Relaxed structures from a DFT study of a regular O atom near the interface of amorphous SiO2 on amorphous InGaZnO4

They can include metastable forms and reference structures, such as a clean host or a free molecule. Learned potentials proposed many of the starting structures, and made any amorphous part.

A reaction's end (Ga20HIn20O150Si35Zn20, charge +1), relaxed in r2SCAN:
246
Lattice="11 0 0 0 11 0 0 0 26.3236" pbc="T T T"
O 4.79 10.314 -0.002
Si 9.332 10.041 0.131
O 7.643 9.946 0.171
O 6.764 1.888 0.412
O 9.788 0.506 0.497
O 1.492 7.529 0.502
Zn 8.894 2.134 0.623
O 4.66 3.72 0.566
Zn 0.435 5.769 0.59
Ga 6.349 0.156 0.737
O 2.175 2.533 0.697
O 2.35 10.531 0.823
In 5.365 5.781 0.863
O 9.527 6.004 0.995
O 6.619 7.436 1.135
O 9.949 8.977 1.222
Zn 4.048 9.719 1.948
Zn 2.986 3.892 1.989
In 8.57 7.489 1.958
Ga 0.796 8.624 1.97
In 1.85 1.07 2.189
O 9.008 3.231 2.202
O 1.041 4.733 2.206
O 5.944 10.677 2.444
O 4.325 5.389 2.653
O 2.711 8.473 2.774
Ga 10.659 3.616 2.867
O 10.92 7.405 3.138
O 0.737 10.21 3.092
O 5.978 2.79 3.168
O 0.357 1.976 3.283
O 3.435 10.986 3.31
Zn 7.844 2.443 3.491
O 3.078 2.566 3.452
Zn 3.596 6.971 3.623
H 5.55 8.497 3.583
O 8.098 8.474 3.735
Ga 5.567 4.479 3.777
Zn 7.357 10.244 3.84
In 5.032 1.139 4.009
O 7.047 5.575 3.958
Zn 0.775 5.854 4.013
O 8.518 0.761 4.241
Ga 2.234 9.866 4.168
O 5.177 8.019 4.338
O 10.376 4.468 4.536
In 10.619 0.58 4.657
In 9.931 8.151 4.831
O 2.458 6.129 4.913
Zn 6.886 7.256 5.089
Ga 2.578 2.197 5.194
O 6.094 10.767 5.246
O 1.747 0.54 5.381
O 4.786 4.548 5.442
In 8.431 4.841 5.415
O 7.291 3.079 5.568
O 2.744 8.988 5.67
O 10.661 9.795 5.748
O 4.277 1.849 5.911
O 8.653 6.868 5.907
Zn 5.012 9.295 6.048
O 0.233 6.957 6.079
O 10.117 1.812 6.321
O 1.89 3.557 6.282
Ga 3.19 4.975 6.282
In 7.953 1.213 6.399
Zn 10.902 3.597 6.406
Ga 1.932 7.521 6.498
Ga 5.643 3.47 6.739
O 6.232 7.906 6.969
O 9.477 4.714 7.31
In 2.007 10.47 7.257
O 3.067 6.391 7.429
O 8.221 10.416 7.372
Ga 10.043 6.573 7.505
O 6.147 1.782 7.62
O 6.626 4.881 7.629
Zn 10.087 9.761 7.634
O 4.232 10.125 7.63
Ga 4.505 0.947 7.702
O 4.027 3.883 7.9
Ga 7.547 8.797 7.925
O 1.569 8.59 8.123
O 2.734 1.265 8.168
O 9.247 8.074 8.282
Zn 10.36 1.613 8.391
Zn 5.669 6.567 8.403
O 8.494 2.187 8.465
Ga 2.4 3.031 8.45
O 0.329 10.957 8.472
Ga 7.97 4.004 8.62
O 0.552 3.223 8.735
O 0.404 6.104 8.756
Ga 6.804 1.464 9.442
In 2.295 6.96 9.391
O 4.357 7.629 9.496
O 6.865 9.118 9.611
O 5.015 0.717 9.707
Ga 10.782 4.65 9.67
In 4.771 9.604 9.806
O 6.624 3.297 9.925
Zn 4.833 4.087 9.86
O 8.948 4.91 9.922
Zn 0.924 9.664 10.018
O 3.116 3.032 10.242
O 6.282 6.105 10.417
O 3.487 5.55 10.573
O 2.834 10.124 10.755
O 7.66 0.696 10.871
O 10.308 10.362 10.861
In 3.133 1.132 11.006
In 8.368 9.639 10.955
O 1.38 8.002 11.066
Ga 7.929 5.848 11.219
O 0.534 4.976 11.326
Ga 4.776 6.727 11.325
O 9.761 2.534 11.414
Zn 2.362 4.273 11.536
O 8.953 7.314 11.661
In 7.733 2.65 11.845
Ga 10.57 0.919 11.85
O 1.268 1.626 11.976
O 4.771 8.515 12.028
O 5.694 2.516 12.347
In 0.138 6.919 12.346
Zn 10.559 3.853 12.618
O 7.603 4.648 12.581
In 2.697 8.941 12.74
O 7.585 9.485 12.873
O 3.594 1.116 13.075
O 4.571 5.734 13.073
O 9.915 0.07 13.419
O 2.19 6.879 13.38
Si 5.102 1.545 13.543
O 2.457 4.183 13.463
Ga 5.757 9.203 13.536
O 10.227 5.519 13.642
Zn 8.51 7.886 13.569
O 5.926 0.143 13.656
O 10.406 8.405 13.686
O 1.363 10.179 13.745
Zn 7.902 0.207 13.805
In 5.956 4.231 13.905
Si 3.118 5.638 13.897
In 1.897 2.055 14.007
O 8.209 2.116 14.023
O 10.849 2.701 14.141
Si 10.831 9.9 14.143
O 6.617 7.737 14.388
O 4.075 9.221 14.505
O 5.097 2.544 14.787
Si 9.462 2.568 14.983
Si 9.755 5.476 15.19
O 8.643 6.668 15.402
O 9.088 4.048 15.54
O 3.427 5.659 15.484
O 6.36 5.295 15.552
Si 6.987 6.735 15.625
O 10.371 10.039 15.708
O 2.094 2.046 15.986
O 0.034 5.719 16.129
Si 4.049 9.703 16.075
O 9.726 1.565 16.218
O 5.383 10.594 16.271
O 7.896 10.786 16.438
O 2.74 10.54 16.484
Si 9.505 0.023 16.651
Si 3.589 5.128 17.015
O 6.64 7.424 17.04
Si 2.466 1.017 17.14
O 4.391 3.75 17.07
O 4.204 8.47 17.095
Si 6.513 0.194 17.235
O 6.312 1.792 17.39
O 2.087 4.965 17.624
Si 0.578 5.544 17.629
Si 4.963 2.534 17.937
Si 5.249 7.515 17.874
O 3.789 1.423 18.007
O 4.447 6.124 17.972
O 1.268 0.926 18.223
O 9.909 10.781 18.186
O 0.578 7.035 18.273
O 10.582 4.59 18.49
O 6.487 10.538 18.718
Si 10.913 0.728 19.047
O 10.083 2.099 19.274
O 5.726 8.091 19.323
O 5.362 3.096 19.416
O 2.611 8.159 19.594
Si 1.171 7.42 19.71
Si 10.338 3.609 19.751
Si 5.884 9.615 19.894
O 4.368 10.001 20.34
O 3.122 4.004 20.424
O 0.254 0.06 20.472
O 0.178 8.422 20.503
O 1.382 6.064 20.553
O 0.645 3.561 20.69
Si 4.704 3.857 20.66
O 9.103 4.128 20.694
O 5.252 5.374 20.866
Si 3.342 8.869 20.86
Si 1.787 4.604 21.075
O 6.755 9.759 21.246
Si 0.612 9.753 21.333
O 4.06 7.696 21.742
O 2.188 9.625 21.708
O 4.963 3.024 22.027
Si 5.024 6.438 22.058
Si 8.82 3.96 22.274
O 6.502 6.974 22.401
O 7.542 3.023 22.542
O 1.941 4.752 22.676
O 10.836 9.834 22.732
O 6.074 0.816 22.84
Si 6.754 10.348 22.773
O 8.931 8.027 22.867
Si 6.106 2.414 22.981
O 10.155 3.418 23.006
O 8.538 5.396 23.045
Si 7.865 6.879 23.215
O 8.325 10.578 23.151
O 4.391 5.621 23.345
Si 9.455 9.467 23.434
O 6.053 9.365 23.834
Si 2.929 5.121 23.878
O 5.77 2.833 24.519
Si 10.581 3.439 24.57
O 2.35 6.404 24.706
O 0.768 2.37 24.796
O 2.982 3.773 24.796
O 7.575 6.922 24.826
O 3.03 0.993 25.03
O 2.801 9.139 25.039
O 9.742 9.405 25.022
O 10.907 4.936 25.165
Si 2.274 2.429 25.4
O 9.168 3.147 25.351
In 8.707 5.254 25.611
In 6.22 8.435 25.617
Si 2.707 7.629 25.699
Si 3.2 10.551 25.766
Si 5.965 3.188 26.08
O 4.249 7.354 26.239
O 6.873 4.546 26.274

A reaction's end (Ga20HIn20O150Si35Zn20, charge +1), relaxed in r2SCAN:
246
Lattice="11 0 0 0 11 0 0 0 26.3236" pbc="T T T"
Si 9.329 10.034 0.121
O 7.641 9.94 0.166
O 6.774 1.888 0.393
O 9.792 0.498 0.482
O 1.497 7.521 0.507
Zn 8.896 2.124 0.61
O 4.668 3.707 0.552
Zn 0.436 5.758 0.576
Ga 6.348 0.16 0.712
O 2.173 2.529 0.692
In 5.367 5.766 0.844
O 2.363 10.52 0.835
O 9.529 5.99 0.98
O 6.62 7.417 1.106
O 9.943 8.968 1.214
In 8.56 7.475 1.926
Zn 2.975 3.881 1.982
Ga 0.791 8.625 1.955
Zn 4.112 9.712 1.993
In 1.849 1.062 2.184
O 8.986 3.22 2.19
O 1.024 4.719 2.193
O 5.93 10.713 2.423
O 4.312 5.372 2.63
O 2.743 8.481 2.775
Ga 10.639 3.605 2.851
O 10.924 7.402 3.127
O 0.73 10.196 3.082
O 5.957 2.786 3.172
O 0.329 1.958 3.25
O 3.427 10.988 3.322
Zn 7.824 2.437 3.482
O 3.053 2.566 3.454
Zn 3.531 6.932 3.552
O 8.077 8.464 3.703
Ga 5.557 4.48 3.772
Zn 7.313 10.223 3.803
O 7.053 5.558 3.906
In 5.02 1.136 4.019
Zn 0.747 5.833 3.997
O 8.479 0.749 4.243
Ga 2.223 9.865 4.163
O 10.352 4.455 4.524
In 10.592 0.584 4.641
O 4.98 7.66 4.795
In 9.924 8.145 4.81
O 2.419 6.094 4.898
Zn 6.92 7.301 4.977
Ga 2.56 2.188 5.195
O 6.069 10.721 5.23
O 1.711 0.547 5.378
O 4.775 4.561 5.443
In 8.406 4.851 5.408
H 4.712 7.086 5.531
O 7.275 3.082 5.568
O 2.647 9.008 5.688
O 10.58 9.809 5.734
O 4.261 1.843 5.914
O 8.626 6.878 5.877
O 0.205 6.958 6.079
Zn 5.075 9.296 6.128
O 10.099 1.814 6.314
O 1.866 3.543 6.291
Ga 3.157 4.96 6.278
In 7.951 1.217 6.401
Zn 10.879 3.599 6.395
Ga 1.895 7.522 6.503
Ga 5.632 3.476 6.741
O 6.279 7.922 7.066
O 9.465 4.726 7.302
In 1.999 10.47 7.257
O 3.085 6.414 7.391
Ga 10.038 6.572 7.512
O 8.202 10.46 7.458
O 6.138 1.784 7.616
O 6.618 4.877 7.638
Zn 10.076 9.775 7.626
O 4.217 10.125 7.648
Ga 4.497 0.948 7.718
O 4.005 3.884 7.893
Ga 7.569 8.818 7.998
O 1.555 8.586 8.143
O 2.726 1.26 8.178
O 9.269 8.079 8.29
Zn 10.351 1.612 8.391
O 8.491 2.2 8.468
Ga 2.384 3.026 8.451
Zn 5.727 6.582 8.453
O 0.323 10.959 8.468
Ga 7.966 4.012 8.626
O 0.541 3.214 8.746
O 0.422 6.086 8.741
Ga 6.813 1.467 9.438
In 2.309 6.959 9.384
O 4.359 7.632 9.514
O 5.021 0.719 9.711
Ga 10.784 4.65 9.675
O 6.878 9.116 9.684
In 4.779 9.605 9.831
O 6.619 3.3 9.928
Zn 4.826 4.081 9.854
O 8.951 4.926 9.919
Zn 0.921 9.652 10.012
O 3.112 3.031 10.24
O 6.294 6.114 10.431
O 3.496 5.544 10.571
O 2.835 10.126 10.764
O 7.661 0.71 10.879
O 10.322 10.373 10.872
In 3.127 1.134 11.007
In 8.38 9.668 11.003
O 1.387 7.998 11.066
Ga 7.94 5.854 11.232
O 0.536 4.981 11.329
Ga 4.778 6.729 11.333
O 9.761 2.543 11.422
Zn 2.362 4.273 11.536
O 8.962 7.318 11.68
Ga 10.577 0.931 11.861
In 7.732 2.65 11.853
O 1.27 1.644 11.983
O 4.776 8.52 12.037
In 0.142 6.925 12.349
O 5.693 2.524 12.355
Zn 10.562 3.86 12.624
O 7.609 4.649 12.588
In 2.698 8.947 12.741
O 7.6 9.495 12.919
O 3.593 1.119 13.076
O 4.573 5.736 13.074
O 9.916 0.079 13.427
O 2.194 6.884 13.383
Si 5.1 1.548 13.546
O 2.458 4.188 13.464
Ga 5.761 9.204 13.546
O 10.232 5.524 13.646
Zn 8.52 7.884 13.587
O 5.925 0.148 13.659
O 10.417 8.412 13.693
O 1.369 10.191 13.746
Zn 7.9 0.214 13.862
In 5.956 4.231 13.908
Si 3.12 5.642 13.899
In 1.902 2.062 14.013
O 8.211 2.125 14.038
O 10.852 2.709 14.148
Si 10.838 9.909 14.146
O 6.606 7.722 14.384
O 4.076 9.221 14.508
O 5.092 2.544 14.791
Si 9.467 2.578 14.993
Si 9.76 5.484 15.194
O 8.644 6.673 15.402
O 3.432 5.662 15.485
O 9.098 4.057 15.552
O 6.368 5.285 15.559
Si 6.985 6.73 15.624
O 10.382 10.047 15.713
O 2.092 2.047 15.993
O 0.039 5.736 16.13
Si 4.05 9.701 16.077
O 9.733 1.574 16.227
O 5.389 10.588 16.27
O 7.902 10.795 16.421
O 2.744 10.542 16.486
Si 9.512 0.03 16.652
Si 3.59 5.128 17.015
O 6.639 7.423 17.038
Si 2.468 1.017 17.145
O 4.39 3.748 17.067
O 4.203 8.469 17.097
Si 6.518 0.193 17.229
O 6.314 1.79 17.386
O 2.088 4.967 17.623
Si 0.582 5.553 17.629
Si 4.966 2.534 17.934
Si 5.249 7.513 17.873
O 3.792 1.422 18.009
O 4.449 6.122 17.973
O 1.269 0.919 18.227
O 9.904 10.785 18.189
O 0.588 7.042 18.274
O 10.582 4.598 18.485
O 6.502 10.532 18.709
Si 10.912 0.73 19.05
O 10.086 2.105 19.268
O 5.73 8.088 19.321
O 5.371 3.101 19.408
O 2.623 8.166 19.595
Si 10.339 3.615 19.744
Si 1.184 7.426 19.711
Si 5.897 9.612 19.888
O 4.383 10.005 20.339
O 3.121 3.993 20.41
O 0.249 0.065 20.476
O 1.397 6.067 20.549
O 0.191 8.425 20.505
O 0.645 3.567 20.683
Si 4.703 3.857 20.652
O 9.103 4.133 20.686
O 5.239 5.377 20.862
Si 3.353 8.878 20.86
Si 1.793 4.603 21.068
O 6.775 9.751 21.235
Si 0.62 9.759 21.334
O 4.065 7.704 21.746
O 2.199 9.64 21.702
O 4.962 3.023 22.015
Si 5.023 6.439 22.058
Si 8.823 3.959 22.266
O 6.507 6.967 22.391
O 7.542 3.026 22.532
O 1.95 4.747 22.667
O 10.847 9.831 22.735
O 6.082 0.812 22.81
O 8.936 8.027 22.848
Si 6.765 10.345 22.759
Si 6.107 2.408 22.964
O 10.157 3.411 22.995
O 8.546 5.395 23.039
O 8.334 10.578 23.144
Si 7.872 6.88 23.203
O 4.393 5.625 23.347
Si 9.461 9.463 23.426
O 6.061 9.363 23.819
Si 2.931 5.117 23.876
O 5.765 2.814 24.502
Si 10.587 3.43 24.558
O 2.343 6.397 24.704
O 0.775 2.361 24.784
O 2.985 3.767 24.791
O 7.587 6.927 24.813
O 3.034 0.983 25.036
O 2.798 9.132 25.042
O 9.738 9.392 25.015
O 10.913 4.928 25.149
O 9.176 3.139 25.341
Si 2.278 2.421 25.395
In 8.711 5.248 25.59
In 6.215 8.431 25.603
Si 2.708 7.622 25.697
Si 3.205 10.54 25.776
Si 5.969 3.182 26.058
O 6.872 4.543 26.236
O 4.25 7.34 26.228
O 4.801 10.3 26.307

A reaction's end (Ga20HIn20O150Si35Zn20, charge +1), relaxed in r2SCAN:
246
Lattice="11 0 0 0 11 0 0 0 26.3236" pbc="T T T"
Si 9.365 10.133 0.065
O 4.776 10.264 0.078
O 7.678 9.975 0.217
O 9.815 0.594 0.429
O 6.74 1.881 0.403
Zn 0.514 5.752 0.49
O 1.594 7.46 0.528
Zn 8.843 2.167 0.579
O 4.678 3.748 0.582
Ga 6.301 0.147 0.74
O 2.161 2.505 0.704
O 2.132 10.419 0.82
O 9.613 6.002 0.887
In 5.463 5.773 0.95
O 10.12 9.08 1.08
O 6.703 7.449 1.167
In 8.776 7.607 1.727
Ga 0.939 8.758 1.867
Zn 2.966 3.882 1.951
O 9.024 3.259 2.147
In 1.873 1.024 2.185
O 1.04 4.741 2.17
O 6.009 10.757 2.493
Zn 4.518 9.404 2.635
O 4.238 5.412 2.657
Ga 10.654 3.639 2.843
O 2.671 8.475 2.841
O 10.893 7.519 3.072
O 0.713 10.288 3.116
O 5.942 2.769 3.158
O 0.433 2.056 3.329
O 3.112 2.555 3.445
Zn 7.818 2.554 3.426
O 8.178 8.624 3.437
O 3.469 10.938 3.358
Ga 5.437 4.424 3.744
O 6.971 5.457 3.655
Zn 3.569 6.978 3.731
Zn 0.748 5.936 3.818
Zn 7.437 10.344 3.801
In 5.024 1.151 4.041
Zn 6.771 7.342 4.081
O 8.518 0.904 4.208
O 5.078 8.214 4.229
Ga 2.184 9.871 4.177
O 10.286 4.583 4.47
In 10.603 0.635 4.622
In 9.802 8.15 4.777
O 2.316 6.141 4.939
Ga 2.524 2.188 5.164
In 8.303 4.998 5.337
O 6.223 10.848 5.29
O 1.697 0.54 5.415
O 4.732 4.601 5.438
O 7.242 3.201 5.575
O 8.154 7.048 5.595
O 2.551 8.984 5.707
O 10.335 9.868 5.685
O 4.226 1.848 5.912
Zn 5.121 9.285 5.936
O 0.03 7.035 6.134
In 7.916 1.272 6.341
O 10.079 1.893 6.285
O 1.828 3.54 6.277
Zn 10.812 3.699 6.273
Ga 3.112 4.974 6.279
Ga 1.791 7.497 6.49
H 7.056 7.468 6.498
Ga 5.613 3.536 6.742
O 6.363 7.935 7.116
O 9.393 4.87 7.231
In 2.046 10.455 7.278
O 2.917 6.375 7.43
O 4.306 10.094 7.531
O 6.139 1.854 7.592
Zn 10.051 9.846 7.59
O 8.158 10.626 7.643
Ga 4.541 0.928 7.664
O 6.573 4.945 7.677
Ga 10.089 6.59 7.681
O 3.985 3.903 7.88
Ga 7.565 8.97 8.111
O 2.778 1.232 8.221
O 9.221 8.124 8.217
O 1.517 8.592 8.182
Zn 10.357 1.654 8.306
O 8.505 2.278 8.444
Ga 2.381 3.01 8.415
O 0.328 10.993 8.42
Zn 5.724 6.543 8.543
Ga 7.955 4.064 8.611
O 0.547 3.222 8.752
O 0.403 6.087 8.871
Ga 6.872 1.472 9.382
In 2.322 6.968 9.41
O 4.378 7.633 9.479
O 5.076 0.69 9.656
Ga 10.788 4.588 9.753
O 6.872 9.083 9.784
In 4.778 9.604 9.831
O 6.626 3.308 9.919
Zn 4.824 4.049 9.852
O 8.957 4.963 9.906
Zn 0.913 9.643 9.977
O 3.112 3.04 10.223
O 6.312 6.137 10.491
O 3.52 5.553 10.589
O 2.843 10.125 10.727
O 10.334 10.385 10.841
O 7.695 0.73 10.857
In 3.12 1.133 10.949
O 1.403 8.012 11.091
In 8.396 9.7 11.068
Ga 7.963 5.86 11.264
O 9.774 2.584 11.41
O 0.556 4.967 11.379
Ga 4.789 6.713 11.389
Zn 2.389 4.266 11.547
O 8.986 7.325 11.7
Ga 10.576 0.953 11.823
In 7.735 2.653 11.835
O 1.273 1.649 11.953
O 4.766 8.516 12.04
O 5.7 2.527 12.344
In 0.162 6.924 12.367
O 7.63 4.639 12.602
Zn 10.567 3.864 12.667
In 2.693 8.955 12.745
O 3.596 1.109 13.022
O 7.613 9.494 12.971
O 4.582 5.721 13.1
O 9.909 0.087 13.386
O 2.205 6.876 13.393
Si 5.093 1.538 13.517
O 2.466 4.174 13.474
O 5.916 0.139 13.638
Zn 8.54 7.879 13.613
Ga 5.758 9.194 13.555
O 10.231 5.537 13.662
O 10.44 8.429 13.692
O 1.373 10.231 13.736
Zn 7.886 0.219 13.915
In 5.97 4.206 13.92
Si 3.122 5.628 13.915
In 1.903 2.024 13.987
O 8.207 2.127 14.041
Si 10.839 9.937 14.126
O 10.853 2.691 14.161
O 6.593 7.694 14.371
O 4.068 9.211 14.51
O 5.078 2.521 14.774
Si 9.462 2.579 15
Si 9.759 5.488 15.208
O 8.642 6.68 15.409
O 3.43 5.656 15.499
O 9.093 4.061 15.551
O 6.382 5.264 15.567
Si 6.978 6.719 15.622
O 10.378 10.078 15.691
O 2.116 2.034 15.961
O 0.041 5.726 16.139
Si 4.041 9.686 16.082
O 9.713 1.585 16.243
O 5.386 10.569 16.262
O 7.895 10.792 16.404
O 2.736 10.527 16.489
Si 9.505 0.036 16.651
Si 3.589 5.111 17.024
O 6.626 7.419 17.028
Si 2.463 1.012 17.129
O 4.393 3.734 17.062
O 4.193 8.456 17.103
Si 6.51 0.179 17.226
O 6.304 1.774 17.381
O 2.088 4.941 17.63
Si 0.582 5.525 17.639
Si 4.958 2.519 17.936
Si 5.243 7.499 17.876
O 3.781 1.41 18.006
O 4.45 6.104 17.977
O 1.242 0.943 18.186
O 9.896 10.775 18.184
O 0.582 7.01 18.288
O 10.582 4.563 18.48
O 6.496 10.514 18.702
Si 10.908 0.726 19.04
O 10.065 2.086 19.286
O 5.734 8.071 19.319
O 5.361 3.082 19.41
O 2.624 8.101 19.608
Si 1.171 7.392 19.728
Si 10.34 3.596 19.754
Si 5.879 9.599 19.882
O 4.355 9.976 20.304
O 0.291 0.054 20.448
O 3.129 4.023 20.411
O 0.184 8.42 20.49
O 1.344 6.042 20.59
O 0.66 3.529 20.672
Si 4.709 3.854 20.654
O 9.114 4.143 20.69
O 5.277 5.364 20.855
Si 3.354 8.837 20.86
Si 1.786 4.581 21.087
O 6.726 9.751 21.241
Si 0.634 9.748 21.316
O 2.204 9.603 21.7
O 4.081 7.678 21.753
O 4.954 3.016 22.017
Si 5.035 6.409 22.064
Si 8.829 3.964 22.271
O 6.506 6.95 22.422
O 7.532 3.051 22.53
O 1.951 4.698 22.686
O 10.852 9.838 22.705
O 6.073 0.827 22.833
O 8.921 8.047 22.83
Si 6.764 10.365 22.757
Si 6.103 2.425 22.977
O 10.166 3.387 22.97
O 8.349 10.627 23.036
O 8.57 5.405 23.057
Si 7.878 6.893 23.224
O 4.4 5.563 23.326
Si 9.446 9.499 23.367
Si 2.957 5.036 23.888
O 6.136 9.379 23.855
O 5.772 2.85 24.512
Si 10.607 3.387 24.533
O 0.778 2.299 24.77
O 3.008 3.668 24.776
O 2.404 6.308 24.751
O 7.612 6.94 24.837
O 9.69 9.472 24.954
O 3.031 0.897 25.134
O 10.961 4.875 25.115
O 2.867 9.057 25.085
O 9.17 3.132 25.29
Si 2.274 2.344 25.406
In 8.733 5.224 25.55
In 6.214 8.442 25.646
Si 2.797 7.546 25.722
Si 3.179 10.45 25.898
Si 5.963 3.197 26.076
O 4.352 7.266 26.214
O 6.908 4.53 26.274

A reaction's end (Ga20HIn20O150Si35Zn20, charge +1), relaxed in r2SCAN:
246
Lattice="11 0 0 0 11 0 0 0 26.3236" pbc="T T T"
Si 9.307 10.046 0.122
O 7.612 9.92 0.178
O 4.683 10.226 0.213
O 6.733 1.84 0.372
O 9.742 0.509 0.507
O 4.661 3.687 0.532
O 1.535 7.439 0.513
Zn 8.848 2.13 0.617
Zn 0.449 5.737 0.605
Ga 6.29 0.121 0.73
O 2.161 2.481 0.722
O 2.017 10.399 0.791
In 5.419 5.729 0.856
O 9.538 5.979 0.995
O 6.63 7.416 1.154
O 9.975 8.99 1.191
In 8.615 7.508 1.923
Ga 0.879 8.705 1.879
Zn 3.002 3.824 1.968
In 1.857 0.983 2.182
O 9.049 3.207 2.2
O 1.07 4.71 2.223
Zn 4.503 9.425 2.409
O 6.061 10.756 2.496
O 4.328 5.317 2.614
O 2.713 8.457 2.756
Ga 10.692 3.593 2.879
O 10.956 7.448 3.087
O 6.029 2.818 3.168
O 0.735 10.213 3.151
O 0.456 1.996 3.348
O 3.5 10.921 3.26
Zn 3.491 6.848 3.444
O 3.152 2.514 3.458
Zn 7.883 2.456 3.505
O 8.134 8.507 3.701
Ga 5.582 4.49 3.779
Zn 7.443 10.284 3.819
In 5.017 1.191 3.984
O 7.018 5.638 3.951
Zn 0.751 5.88 3.982
O 5.086 8.094 4.105
Ga 2.266 9.849 4.152
O 8.588 0.797 4.261
O 10.352 4.487 4.526
In 10.668 0.583 4.68
In 9.974 8.176 4.788
H 4.41 8.36 4.764
O 2.459 6.113 4.887
Zn 6.848 7.394 4.93
Ga 2.584 2.198 5.194
O 6.207 10.899 5.242
O 1.799 0.521 5.392
O 4.786 4.535 5.434
In 8.403 4.926 5.411
O 7.316 3.121 5.586
O 2.845 8.967 5.631
O 10.689 9.795 5.769
O 4.278 1.848 5.934
O 8.643 6.949 5.883
O 0.264 6.966 6.047
O 10.156 1.815 6.348
O 1.885 3.56 6.277
Ga 3.19 4.971 6.26
Zn 5.357 9.594 6.308
In 7.981 1.236 6.4
Zn 10.884 3.621 6.367
Ga 1.981 7.524 6.45
Ga 5.661 3.484 6.733
O 6.264 7.966 6.921
O 9.475 4.754 7.292
In 2.035 10.477 7.255
O 3.123 6.398 7.403
O 8.219 10.414 7.374
Ga 10.078 6.596 7.472
O 6.156 1.802 7.633
O 6.614 4.921 7.625
Zn 10.103 9.778 7.631
O 4.234 10.205 7.697
Ga 4.476 1.045 7.779
O 4.033 3.878 7.903
Ga 7.61 8.766 7.948
O 1.595 8.591 8.063
O 2.699 1.295 8.216
Zn 5.597 6.589 8.338
O 9.298 8.074 8.305
Zn 10.385 1.63 8.399
O 8.509 2.218 8.461
Ga 2.385 3.074 8.463
O 0.349 10.957 8.486
Ga 7.976 4.042 8.607
O 0.435 6.112 8.726
O 0.546 3.249 8.756
Ga 6.828 1.499 9.443
In 2.302 7.004 9.362
O 4.365 7.68 9.472
O 6.883 9.125 9.611
O 5.022 0.768 9.745
Ga 10.78 4.689 9.665
O 6.639 3.331 9.922
Zn 4.846 4.124 9.858
O 8.948 4.955 9.909
In 4.795 9.645 9.86
Zn 0.925 9.714 10.04
O 3.122 3.08 10.252
O 6.263 6.113 10.404
O 3.474 5.601 10.556
O 2.838 10.16 10.77
O 7.663 0.72 10.877
O 10.303 10.403 10.87
In 3.119 1.176 11.007
O 1.372 8.038 11.044
In 8.373 9.662 10.968
Ga 7.914 5.878 11.205
O 0.521 5.016 11.325
Ga 4.773 6.757 11.312
O 9.752 2.574 11.419
Zn 2.355 4.325 11.527
O 8.937 7.346 11.654
In 7.727 2.683 11.848
Ga 10.559 0.96 11.858
O 1.258 1.663 11.976
O 4.776 8.549 12.016
O 5.688 2.545 12.343
In 0.129 6.954 12.334
Zn 10.552 3.891 12.623
O 7.596 4.684 12.577
In 2.69 8.974 12.738
O 7.58 9.512 12.882
O 3.584 1.148 13.075
O 4.559 5.765 13.061
O 9.905 0.104 13.422
O 2.182 6.914 13.37
Si 5.094 1.574 13.539
O 2.442 4.218 13.455
Ga 5.753 9.229 13.541
O 10.219 5.555 13.643
Zn 8.502 7.904 13.569
O 5.913 0.17 13.656
O 10.396 8.436 13.67
O 1.353 10.207 13.738
Zn 7.891 0.237 13.805
In 5.945 4.263 13.898
Si 3.108 5.671 13.89
In 1.89 2.092 14.005
O 8.198 2.143 14.022
O 10.838 2.728 14.142
Si 10.821 9.928 14.137
O 6.606 7.751 14.376
O 4.067 9.235 14.5
O 5.09 2.575 14.78
Si 9.451 2.59 14.986
Si 9.746 5.5 15.191
O 8.634 6.693 15.403
O 9.078 4.072 15.538
O 6.353 5.315 15.549
O 3.42 5.684 15.476
Si 6.976 6.757 15.62
O 10.361 10.055 15.701
O 2.085 2.068 15.982
O 0.024 5.736 16.132
Si 4.036 9.71 16.074
O 9.706 1.578 16.216
O 5.381 10.582 16.276
O 2.733 10.561 16.472
O 7.888 10.784 16.456
Si 9.496 0.033 16.652
O 4.386 3.759 17.046
Si 3.582 5.136 17.002
O 6.617 7.453 17.029
Si 2.458 1.036 17.134
O 4.17 8.474 17.093
Si 6.503 0.19 17.247
O 6.305 1.791 17.375
O 2.082 4.965 17.61
Si 0.571 5.535 17.629
Si 4.961 2.546 17.917
Si 5.227 7.525 17.867
O 3.783 1.438 17.997
O 4.441 6.126 17.962
O 1.26 0.944 18.214
O 9.914 10.776 18.18
O 0.564 7.013 18.295
O 10.585 4.559 18.475
O 6.457 10.548 18.737
Si 10.914 0.721 19.047
O 10.065 2.08 19.282
O 5.706 8.091 19.316
O 5.37 3.119 19.386
O 2.599 8.11 19.627
Si 10.347 3.589 19.746
Si 1.149 7.391 19.738
Si 5.854 9.608 19.904
O 3.136 4.038 20.401
O 4.334 9.977 20.351
O 0.274 0.044 20.461
O 0.158 8.408 20.512
Si 4.716 3.869 20.638
O 1.331 6.037 20.592
O 0.67 3.513 20.661
O 9.132 4.133 20.7
O 5.28 5.378 20.863
Si 3.327 8.835 20.887
Si 1.786 4.575 21.076
Si 0.601 9.739 21.337
O 6.714 9.725 21.265
O 2.17 9.588 21.731
O 4.056 7.669 21.771
O 4.971 3.014 21.989
Si 5.021 6.408 22.079
Si 8.838 3.94 22.275
O 7.554 3.001 22.511
O 6.486 6.957 22.455
O 1.942 4.674 22.677
O 10.807 9.838 22.722
O 6.056 0.809 22.816
Si 6.721 10.336 22.784
Si 6.111 2.405 22.948
O 8.918 8.011 22.873
O 10.171 3.389 23.006
O 8.545 5.372 23.055
O 8.296 10.565 23.138
Si 7.868 6.854 23.236
O 4.387 5.549 23.335
Si 9.431 9.462 23.426
Si 2.937 5.022 23.882
O 6.021 9.389 23.881
O 5.779 2.839 24.479
Si 10.587 3.38 24.575
O 2.362 6.298 24.721
O 0.76 2.293 24.812
O 2.985 3.656 24.777
O 7.592 6.895 24.849
O 9.713 9.415 25.012
O 2.829 9.042 25.085
O 3.021 0.879 25.151
O 10.922 4.869 25.187
O 9.155 3.104 25.329
Si 2.267 2.333 25.423
In 8.731 5.215 25.612
In 6.202 8.395 25.629
Si 2.739 7.525 25.705
Si 3.112 10.427 25.914
Si 5.961 3.153 26.047
O 4.294 7.242 26.203
O 6.9 4.489 26.276
